Relaxed structures: Fm-3m BaO(100) on Fm-3m RbH(100)

5 cells of BaO(100) on 4 of RbH(100), with [031] along [011]; the film is strained by −3.4% and −3.4% in the plane and +2.7% along its normal. The learned potential PET-MAD placed the film on the substrate, for up to three pairs of terminations. DFT then relaxed up to 6 Å on each side of the interface, with the rest of the substrate held and the rest of the film rigid, and the same atoms of each slab alone.

The interface (35 Ba, 28 H, 35 O and 28 Rb atoms), relaxed in r2SCAN+rVV10:
126
Lattice="8.4297 0 0 0 8.4297 0 0 0 51.2" pbc="T T F"
Rb 4.214 4.213 6.614
Rb 8.428 4.213 6.614
Rb 4.214 8.428 6.614
Rb 8.428 8.428 6.614
H 2.102 2.103 6.688
H 6.317 2.103 6.688
H 2.102 6.318 6.688
H 6.317 6.318 6.688
H 4.213 0.002 9.58
H 8.427 0.002 9.58
Rb 2.117 2.116 9.594
Rb 6.332 2.116 9.594
H 4.213 4.217 9.58
H 8.427 4.217 9.58
Rb 2.117 6.33 9.594
Rb 6.332 6.33 9.594
Rb 0 0 12.574
Rb 4.215 0 12.574
H 2.107 2.107 12.574
H 6.322 2.107 12.574
Rb 0 4.215 12.574
Rb 4.215 4.215 12.574
H 2.107 6.322 12.574
H 6.322 6.322 12.574
H 0 0 15.555
H 4.215 0 15.555
Rb 2.107 2.107 15.555
Rb 6.322 2.107 15.555
H 0 4.215 15.555
H 4.215 4.215 15.555
Rb 2.107 6.322 15.555
Rb 6.322 6.322 15.555
Rb 0 0 18.535
Rb 4.215 0 18.535
H 2.107 2.107 18.535
H 6.322 2.107 18.535
Rb 0 4.215 18.535
Rb 4.215 4.215 18.535
H 2.107 6.322 18.535
H 6.322 6.322 18.535
H 0.026 0.007 21.502
H 4.209 0.024 21.501
Rb 2.107 2.123 21.482
Rb 6.336 2.125 21.502
H 0.012 4.196 21.502
H 4.196 4.21 21.513
Rb 2.104 6.311 21.5
Rb 6.329 6.311 21.483
H 6.262 6.289 24.334
Rb 4.332 0.19 24.385
Rb 0.158 8.34 24.418
H 2.155 2.136 24.48
H 6.413 2.053 24.464
Rb 8.342 4.061 24.512
Rb 4.042 4.369 24.495
H 2.027 6.303 24.475
Ba 2.345 2.351 27.463
Ba 0.71 5.819 27.608
Ba 7.337 0.734 27.656
O 8.295 3.278 27.701
Ba 5.78 4.071 27.654
O 3.248 4.848 27.731
Ba 4.046 7.379 27.7
O 4.817 1.496 27.793
O 1.466 8.321 27.76
O 6.595 6.619 27.894
O 7.396 0.73 30.32
O 5.749 4.061 30.299
O 0.704 5.769 30.319
O 4.033 7.418 30.316
Ba 4.856 1.543 30.44
Ba 8.288 3.241 30.41
Ba 3.202 4.876 30.422
Ba 1.503 8.309 30.425
O 2.347 2.38 30.486
Ba 6.593 6.601 30.47
Ba 7.416 0.699 33.283
O 4.887 1.542 33.283
Ba 2.358 2.385 33.283
O 8.259 3.228 33.283
Ba 5.73 4.071 33.283
O 3.201 4.914 33.283
Ba 0.672 5.757 33.283
O 6.573 6.6 33.283
Ba 4.044 7.443 33.283
O 1.516 8.286 33.283
O 7.416 0.699 36.115
Ba 4.887 1.542 36.115
O 2.358 2.385 36.115
Ba 8.259 3.228 36.115
O 5.73 4.071 36.115
Ba 3.201 4.914 36.115
O 0.672 5.757 36.115
Ba 6.573 6.6 36.115
O 4.044 7.443 36.115
Ba 1.516 8.286 36.115
Ba 7.416 0.699 38.947
O 4.887 1.542 38.947
Ba 2.358 2.385 38.947
O 8.259 3.228 38.947
Ba 5.73 4.071 38.947
O 3.201 4.914 38.947
Ba 0.672 5.757 38.947
O 6.573 6.6 38.947
Ba 4.044 7.443 38.947
O 1.516 8.286 38.947
Ba 4.887 1.543 41.794
Ba 8.258 3.229 41.794
Ba 3.201 4.915 41.794
Ba 6.572 6.601 41.794
Ba 1.515 8.287 41.794
O 7.412 0.703 41.862
O 2.354 2.388 41.862
O 5.726 4.074 41.862
O 0.668 5.76 41.862
O 4.04 7.446 41.862
O 4.886 1.535 44.43
O 8.258 3.221 44.43
O 3.2 4.907 44.43
O 6.572 6.593 44.43
O 1.514 8.279 44.43
Ba 7.417 0.697 44.613
Ba 2.359 2.382 44.613
Ba 5.731 4.068 44.613
Ba 0.673 5.754 44.613
Ba 4.045 7.44 44.613

The strained slab of Fm-3m BaO(100) alone (35 Ba and 35 O atoms), relaxed in r2SCAN+rVV10:
70
Lattice="8.4297 0 0 0 8.4297 0 0 0 30.24" pbc="T T F"
Ba 7.42 0.703 6.634
Ba 2.362 2.389 6.635
Ba 5.734 4.074 6.635
Ba 0.676 5.76 6.635
Ba 4.048 7.446 6.634
O 4.89 1.544 6.807
O 8.261 3.23 6.808
O 3.204 4.916 6.808
O 6.575 6.602 6.807
O 1.518 8.288 6.807
O 7.42 0.703 9.337
O 2.362 2.389 9.337
O 5.734 4.075 9.338
O 0.676 5.761 9.336
O 4.048 7.447 9.338
Ba 4.891 1.546 9.446
Ba 8.263 3.232 9.446
Ba 3.205 4.918 9.446
Ba 6.577 6.604 9.445
Ba 1.519 8.29 9.446
Ba 7.422 0.705 12.291
O 4.893 1.548 12.291
Ba 2.364 2.39 12.291
O 8.265 3.233 12.291
Ba 5.736 4.076 12.291
O 3.207 4.919 12.291
Ba 0.678 5.762 12.291
O 6.579 6.605 12.291
Ba 4.05 7.448 12.291
O 1.521 8.291 12.291
O 7.422 0.705 15.123
Ba 4.893 1.548 15.123
O 2.364 2.39 15.123
Ba 8.265 3.233 15.123
O 5.736 4.076 15.123
Ba 3.207 4.919 15.123
O 0.678 5.762 15.123
Ba 6.579 6.605 15.123
O 4.05 7.448 15.123
Ba 1.521 8.291 15.123
Ba 7.422 0.705 17.955
O 4.893 1.548 17.955
Ba 2.364 2.39 17.955
O 8.265 3.233 17.955
Ba 5.736 4.076 17.955
O 3.207 4.919 17.955
Ba 0.678 5.762 17.955
O 6.579 6.605 17.955
Ba 4.05 7.448 17.955
O 1.521 8.291 17.955
Ba 4.892 1.548 20.802
Ba 8.264 3.234 20.802
Ba 3.206 4.92 20.802
Ba 6.578 6.606 20.802
Ba 1.52 8.292 20.802
O 7.417 0.708 20.869
O 2.36 2.393 20.869
O 5.731 4.079 20.869
O 0.674 5.765 20.869
O 4.045 7.451 20.869
O 4.891 1.54 23.438
O 8.263 3.226 23.438
O 3.205 4.912 23.438
O 6.577 6.598 23.438
O 1.519 8.284 23.438
Ba 7.423 0.702 23.621
Ba 2.365 2.388 23.621
Ba 5.737 4.074 23.621
Ba 0.679 5.76 23.621
Ba 4.051 7.445 23.621
